Relaxed crystal structures

NiMnAl2O6 (P-1), relaxed in r2SCAN+U:
{"group": "P-1", "cell": {"a": 5.215, "b": 5.234, "c": 8.402, "alpha": 105.59, "beta": 105.81, "gamma": 55.27}, "sites": [["Ni", "2i", 0.5405, 0.5296, 0.18], ["Mn", "2i", 0.239, 0.2284, 0.082], ["Al", "2i", 0.9841, 0.9658, 0.3278], ["Al", "2i", 0.2816, 0.2736, 0.4298], ["O", "2i", 0.5337, 0.2021, 0.9739], ["O", "2i", 0.5361, 0.2072, 0.2822], ["O", "2i", 0.0538, 0.6838, 0.1232], ["O", "2i", 0.9652, 0.2846, 0.528], ["O", "2i", 1.0016, 0.2597, 0.2258], ["O", "2i", 0.4197, 0.83, 0.386]]}

NiAlCrGeO6 (R3), relaxed in r2SCAN+U:
{"group": "R3", "cell": {"a": 4.931, "c": 13.261}, "sites": [["Ni", "3a", 0, 0, 0.357], ["Ge", "3a", 0, 0, 0.1528], ["Al", "3a", 0, 0, 0.6472], ["Cr", "3a", 0, 0, 0.8507], ["O", "9b", 0.2956, 0.9789, 0.2479], ["O", "9b", 0.6854, 0.9669, 0.7512]]}

NiAl2GeO6 (R3), relaxed in PBE0:
{"group": "R3", "cell": {"a": 4.851, "c": 13.216}, "sites": [["Ni", "3a", 0, 0, 0.355], ["Al", "3a", 0, 0, 0.1495], ["Al", "3a", 0, 0, 0.6485], ["Ge", "3a", 0, 0, 0.8493], ["O", "9b", 0.3161, 0.9964, 0.2455], ["O", "9b", 0.6927, 0.9725, 0.7513]]}

NiAl2GeO6 (Pna21), relaxed in r2SCAN+U:
{"group": "Pna2_1", "cell": {"a": 4.929, "b": 8.497, "c": 9.031}, "sites": [["Ni", "4a", 0.6702, 0.8383, 0], ["Ge", "4a", 0.1857, 0.3459, 0.7783], ["Al", "4a", 0.8188, 0.6537, 0.6965], ["Al", "4a", 0.6704, 0.4693, 0.9957], ["O", "4a", 0.314, 0.8556, 0.8912], ["O", "4a", 0.0386, 0.4961, 0.6377], ["O", "4a", 0.4812, 0.6715, 0.6347], ["O", "4a", 0.5213, 0.6772, 0.1443], ["O", "4a", 0.8494, 0.3289, 0.873], ["O", "4a", 0.3456, 0.4838, 0.9001]]}

NiAl2GeO6 (P-3m1), relaxed in r2SCAN+U:
{"group": "P-3m1", "cell": {"a": 5.719, "c": 13.727}, "sites": [["Ni", "1a", 0, 0, 0], ["Ni", "3f", 0.5, 0, 0.5], ["Al", "2d", "1/3", "2/3", 0.046], ["Al", "6i", 0.8327, 0.1673, 0.1708], ["Ge", "2c", 0, 0, 0.3887], ["Ge", "2d", "1/3", "2/3", 0.2874], ["O", "2d", "1/3", "2/3", 0.9108], ["O", "6i", 0.161, 0.839, 0.0889], ["O", "2c", 0, 0, 0.2381], ["O", "6i", 0.4999, 0.5001, 0.2345], ["O", "2d", "1/3", "2/3", 0.4115], ["O", "6i", 0.8305, 0.1695, 0.4123]]}
